Relaxed structures: Pm-3m HoMg(100) on I41md NbAs(001)

4 cells of HoMg(100) on 5 of NbAs(001), with [001] along [2-10]; the film is strained by +2.6% and +2.6% in the plane and −2.9% along its normal. The learned potential PET-MAD placed the film on the substrate, for up to three pairs of terminations. DFT then relaxed up to 6 Å on each side of the interface, with the rest of the substrate held and the rest of the film rigid, and the same atoms of each slab alone.

The interface (20 As, 16 Ho, 16 Mg and 20 Nb atoms), relaxed in r2SCAN+rVV10:
72
Lattice="3.4535 6.9071 0 -6.9071 3.4535 0 0 0 38.4" pbc="T T F"
As -1.729 1.72 6.636
As -5.183 5.173 6.636
As -1.729 5.173 6.636
As 1.724 5.173 6.636
As -1.729 8.627 6.636
Nb -3.453 3.447 7.56
Nb 0 3.447 7.56
Nb -3.453 6.901 7.56
Nb 0 6.901 7.56
Nb -3.453 10.354 7.56
As 0.001 1.72 9.559
As -3.453 5.173 9.559
As 0.001 5.173 9.559
As -3.453 8.627 9.559
As 0.001 8.627 9.559
Nb -5.179 3.448 10.532
Nb -1.725 3.448 10.532
Nb -5.179 6.902 10.532
Nb -1.725 6.902 10.532
Nb 1.728 6.902 10.532
As -3.453 3.446 12.487
As -0.002 3.453 12.49
As -3.452 6.902 12.485
As 0.004 6.896 12.49
As -3.451 10.358 12.487
Nb -5.18 5.18 13.447
Nb -1.724 8.623 13.447
Nb -1.725 1.721 13.469
Nb -1.731 5.177 13.459
Nb 1.734 5.173 13.459
As -5.179 3.448 15.432
As -1.693 3.466 15.446
As 1.691 3.458 15.437
As -1.69 6.892 15.438
As 1.695 6.884 15.446
Nb -3.436 1.747 16.279
Nb -0.015 1.696 16.279
Nb -3.473 5.197 16.26
Nb -3.432 8.606 16.259
Nb 0.001 5.175 16.401
Ho 1.531 3.148 18.421
Ho -1.994 3.655 18.422
Ho 1.995 6.695 18.422
Ho -1.529 7.207 18.424
Mg -5.18 3.451 20.199
Mg -0.003 5.175 20.587
Mg -1.733 1.717 20.797
Mg -3.454 6.891 20.799
Ho 0.847 2.545 22.38
Ho -2.631 4.321 22.384
Ho 2.628 6.019 22.379
Ho -0.856 7.8 22.381
Mg -1.73 1.718 24.214
Mg -5.183 3.444 24.214
Mg -0.003 5.171 24.214
Mg -3.457 6.898 24.214
Ho 0.86 2.581 26.04
Ho -2.593 4.308 26.04
Ho 2.587 6.035 26.04
Ho -0.866 7.761 26.04
Mg -1.729 1.717 27.869
Mg -5.182 3.444 27.869
Mg -0.002 5.17 27.869
Mg -3.455 6.897 27.869
Ho 0.86 2.578 29.741
Ho -2.594 4.305 29.741
Ho 2.587 6.032 29.741
Ho -0.867 7.759 29.741
Mg -1.728 1.714 31.64
Mg -5.182 3.44 31.64
Mg -0.001 5.167 31.64
Mg -3.455 6.894 31.64

The strained slab of Pm-3m HoMg(100) alone (16 Ho and 16 Mg atoms), relaxed in r2SCAN+rVV10:
32
Lattice="3.4535 6.9071 0 -6.9071 3.4535 0 0 0 26.88" pbc="T T F"
Ho 0.852 2.573 7.015
Ho -2.603 4.301 7.015
Ho 2.578 6.026 7.015
Ho -0.876 7.755 7.015
Mg -1.739 1.71 8.767
Mg -5.193 3.437 8.77
Mg -0.013 5.164 8.767
Mg -3.465 6.89 8.77
Ho 0.851 2.575 10.616
Ho -2.601 4.3 10.615
Ho 2.577 6.027 10.616
Ho -0.874 7.753 10.616
Mg -1.739 1.71 12.483
Mg -5.192 3.437 12.483
Mg -0.012 5.164 12.483
Mg -3.465 6.891 12.483
Ho 0.852 2.574 14.309
Ho -2.602 4.301 14.309
Ho 2.578 6.027 14.309
Ho -0.875 7.754 14.309
Mg -1.737 1.71 16.138
Mg -5.191 3.437 16.138
Mg -0.011 5.163 16.138
Mg -3.464 6.89 16.138
Ho 0.851 2.571 18.01
Ho -2.602 4.298 18.01
Ho 2.578 6.025 18.01
Ho -0.876 7.752 18.01
Mg -1.737 1.706 19.91
Mg -5.19 3.433 19.91
Mg -0.01 5.16 19.91
Mg -3.463 6.887 19.91

The interface (20 As, 16 Ho, 16 Mg and 20 Nb atoms), relaxed in r2SCAN+rVV10:
72
Lattice="3.4535 6.9071 0 -6.9071 3.4535 0 0 0 38.4" pbc="T T F"
As -1.729 1.72 7.12
As -5.183 5.173 7.12
As -1.729 5.173 7.12
As 1.724 5.173 7.12
As -1.729 8.627 7.12
Nb -3.453 3.447 8.044
Nb 0 3.447 8.044
Nb -3.453 6.901 8.044
Nb 0 6.901 8.044
Nb -3.453 10.354 8.044
As 0.001 1.72 10.043
As -3.453 5.173 10.043
As 0.001 5.173 10.043
As -3.453 8.627 10.043
As 0.001 8.627 10.043
Nb -5.179 3.448 11.016
Nb -1.725 3.448 11.016
Nb -5.179 6.902 11.016
Nb -1.725 6.902 11.016
Nb 1.728 6.902 11.016
As -3.457 3.439 12.971
As 0.001 3.45 12.977
As -6.901 3.458 12.972
As -3.452 6.903 12.957
As 0.001 6.901 12.977
Nb -5.175 5.173 13.937
Nb -1.745 5.166 13.934
Nb 1.748 5.185 13.934
Nb -1.729 8.631 13.938
Nb -1.726 1.722 13.954
As -5.18 3.45 15.942
As -5.085 6.941 15.899
As -1.815 6.862 15.902
As -1.795 3.473 15.954
As 1.794 6.88 15.954
Nb 0 1.819 16.681
Nb 0.003 5.172 16.73
Nb -0.001 8.539 16.688
Nb -3.513 5.128 16.954
Nb -3.39 8.675 16.951
Mg 1.735 3.667 18.63
Mg -1.722 6.675 18.632
Mg -6.184 4.305 19.044
Mg -4.134 2.549 19.086
Ho -1.325 3.535 19.131
Ho 1.348 6.806 19.127
Ho -3.921 5.238 20.699
Ho -2.977 8.555 20.704
Mg 1.253 4.262 21.904
Mg -1.242 6.08 21.906
Mg -0.145 1.088 21.959
Mg -3.29 2.353 21.975
Ho -0.853 3.444 24.001
Ho -4.307 5.17 24.001
Ho 0.874 6.897 24.001
Ho -2.58 8.624 24.001
Mg 0.01 0.854 25.827
Mg -3.443 2.58 25.827
Mg 1.737 4.307 25.827
Mg -1.717 6.034 25.827
Ho -0.856 3.445 27.692
Ho -4.309 5.171 27.692
Ho 0.871 6.898 27.692
Ho -2.582 8.625 27.692
Mg 0.012 0.855 29.545
Mg -3.441 2.582 29.545
Mg 1.739 4.309 29.545
Mg -1.715 6.036 29.545
Ho -0.853 3.442 31.329
Ho -4.306 5.169 31.329
Ho 0.874 6.896 31.329
Ho -2.579 8.623 31.329

The strained slab of Pm-3m HoMg(100) alone (16 Ho and 16 Mg atoms), relaxed in r2SCAN+rVV10:
32
Lattice="3.4535 6.9071 0 -6.9071 3.4535 0 0 0 26.88" pbc="T T F"
Mg 0.01 0.849 6.975
Mg -3.444 2.575 6.975
Mg 1.737 4.302 6.975
Mg -1.717 6.029 6.975
Ho -0.854 3.439 8.904
Ho -4.307 5.166 8.904
Ho 0.873 6.892 8.904
Ho -2.58 8.619 8.904
Mg 0.009 0.849 10.762
Mg -3.444 2.576 10.762
Mg 1.736 4.303 10.762
Mg -1.717 6.03 10.762
Ho -0.854 3.44 12.576
Ho -4.308 5.167 12.576
Ho 0.872 6.893 12.576
Ho -2.581 8.62 12.576
Mg 0.009 0.85 14.403
Mg -3.445 2.576 14.403
Mg 1.736 4.303 14.403
Mg -1.718 6.03 14.403
Ho -0.857 3.441 16.268
Ho -4.31 5.167 16.268
Ho 0.87 6.894 16.268
Ho -2.583 8.621 16.268
Mg 0.011 0.852 18.121
Mg -3.443 2.578 18.121
Mg 1.738 4.305 18.121
Mg -1.716 6.032 18.121
Ho -0.854 3.438 19.904
Ho -4.307 5.165 19.904
Ho 0.873 6.892 19.904
Ho -2.581 8.619 19.904
